Relaxed structures from a DFT study of N on O's site in amorphous In-Ga-Zn oxide (In:Ga:Zn = 1:4:1)

They can include metastable forms and reference structures, such as a clean host or a free molecule. Learned potentials proposed many of the starting structures, and made any amorphous part.

A periodic cell (Ga48In12NO101Zn12, charge -1), relaxed in HSE06:
174
Lattice="12.8856 0 0 0 12.8856 0 0 0 12.8856" pbc="T T T"
In 1.767 3.358 0.127
O 9.731 4.391 0.142
In 11.863 8.283 0.088
O 12.192 3.052 0.254
O 7.359 3.414 0.319
Ga 1.925 7.854 0.264
O 4.537 12.205 0.294
O 3.917 4.133 0.363
Ga 6.329 0.191 0.495
Ga 8.999 2.566 0.633
O 5.776 8.47 0.613
O 8.297 0.799 0.836
Ga 1.756 10.806 0.89
O 5.366 1.699 1.008
O 3.626 6.735 0.983
O 2.848 9.29 0.991
Ga 11.373 11.683 1.056
O 12.405 0.365 1.167
O 12.802 10.398 1.236
O 8.156 8.934 1.324
Ga 10.358 6.019 1.352
O 0.616 7.536 1.494
Ga 7.362 7.25 1.593
Zn 6.479 10.047 1.627
In 3.755 0.647 1.849
O 1.552 4.606 1.812
Ga 4.36 8.246 1.79
N 9.832 11.215 1.846
O 6.781 11.867 1.837
O 10.877 7.963 1.925
O 2.107 1.985 1.957
O 2.102 12.207 1.996
O 10.069 2.386 2.149
Ga 11.676 3.239 2.082
Zn 3.539 5.112 2.058
Ga 8.541 12.419 2.221
O 8.763 6.098 2.349
O 11.576 5.041 2.354
Ga 0.79 0.659 2.494
O 5.933 6.839 2.7
Zn 9.709 9.52 2.726
Zn 0.398 5.977 2.801
O 5.026 9.531 2.884
In 12.673 9.068 2.953
O 12.872 2.394 3.27
Ga 1.663 3.396 3.267
O 3.498 3.992 3.697
O 4.223 1.166 3.839
O 6.213 3.809 3.768
O 8.377 0.28 3.924
Zn 9.713 1.722 3.949
Ga 9.199 6.694 4.029
O 2.981 6.935 3.959
O 8.719 8.406 4.002
O 1.513 9.815 4.046
O 11.31 10.057 4.098
O 0.203 7.44 4.24
O 0.789 0.127 4.317
Ga 4.937 2.744 4.476
O 1.133 4.777 4.46
Ga 6.04 6.71 4.49
O 9.254 3.43 4.844
In 4.851 10.056 4.798
Ga 7.554 3.967 4.885
Ga 2.005 8.199 4.86
Ga 1.703 11.495 4.89
O 3.532 11.658 4.859
O 11.033 0.865 5.027
Ga 3.005 5.357 4.962
O 10.594 6.115 5.023
O 7.722 5.931 5.086
Ga 12.743 1.559 5.348
Ga 4.742 0.119 5.374
O 6.186 8.358 5.435
O 6.103 11.614 5.421
Ga 7.835 12.198 5.374
O 6.052 1.458 5.625
O 4.823 5.897 5.668
Ga 12.046 7.205 5.718
Zn 8.052 8.983 5.707
O 8.891 10.705 5.715
O 11.887 3.342 5.824
Ga 10.77 10.372 5.766
O 1.467 2.512 5.923
Ga 10.439 4.421 5.899
O 3.585 8.89 5.963
O 4.214 3.344 6.211
Ga 0.584 4.249 6.277
O 11.234 8.66 6.534
O 1.222 8.008 6.618
O 7.052 3.862 6.684
O 2.294 5.155 6.723
O 1.292 11.189 6.678
In 10.482 0.482 6.944
O 12.472 5.842 6.861
O 8.358 0.282 6.967
O 3.731 0.652 6.987
Ga 2.914 2.31 7.02
Ga 5.359 4.599 7.026
Ga 8.104 6.008 7.05
Zn 6.988 1.965 7.191
In 5.107 7.811 7.164
O 8.634 7.779 7.165
O 11.179 11.452 7.176
O 12.556 0.97 7.334
O 9.535 4.953 7.446
In 2.325 9.645 7.521
O 6.375 6.193 7.744
Ga 1.868 6.638 7.683
Ga 10.264 8.181 7.996
O 4.013 10.883 8.007
Zn 0.076 11.926 8.047
O 0.094 3.837 8.272
O 3.459 7.379 8.313
O 10.312 2.026 8.443
O 6.265 9.116 8.517
Ga 3.345 12.525 8.456
Ga 12.146 2.279 8.599
Ga 12.114 5.443 8.726
O 5.174 4.229 8.833
Ga 8.06 12.717 8.762
O 2.752 2.41 8.927
O 9.501 9.489 9.048
O 6.379 12.131 9.013
O 10.996 6.909 9.06
O 7.394 1.617 9.167
O 0.893 6.284 9.211
Ga 5.4 10.605 9.166
O 1.68 12.676 9.167
Ga 7.853 8.717 9.419
O 2.11 9.405 9.547
O 8.013 6.949 9.788
O 12.487 10.854 9.792
In 9.186 2.807 9.944
Ga 4.022 3.327 9.931
In 6.307 5.71 9.901
Zn 9.589 5.862 9.904
O 9.323 12.32 9.95
Ga 1.655 1.334 10.167
O 11.016 4.46 10.223
Zn 3.384 8.108 10.155
O 4.177 12.88 10.161
Ga 5.924 0.798 10.308
O 12.685 1.617 10.262
In 10.561 10.718 10.446
O 8.159 4.49 10.495
Ga 1.654 5.634 10.702
Ga 0.998 10.18 10.743
O 3.262 4.75 10.765
O 4.991 7.17 10.823
O 4.654 10.202 10.822
O 5.207 2.41 11.015
O 7.536 9.361 11.157
O 6.917 0.058 11.642
O 2.526 6.985 11.628
Ga 3.809 11.695 11.605
Zn 5.738 8.787 11.654
O 2.166 1.768 11.819
O 9.771 1.93 11.771
O 0.598 4.69 11.77
Zn 8.925 0.061 11.864
O 5.933 5.043 11.929
O 10.296 9.197 11.921
O 2.013 11.275 11.943
Ga 11.591 4.589 12.034
O 0.656 8.829 11.954
In 11.825 1.214 12.135
Ga 4.206 5.866 12.144
O 10.91 12.175 12.12
Ga 7.959 4.942 12.345
Ga 8.636 8.63 12.437
O 11.214 6.342 12.585
Ga 5.513 3.196 12.768
O 8.073 6.773 12.761
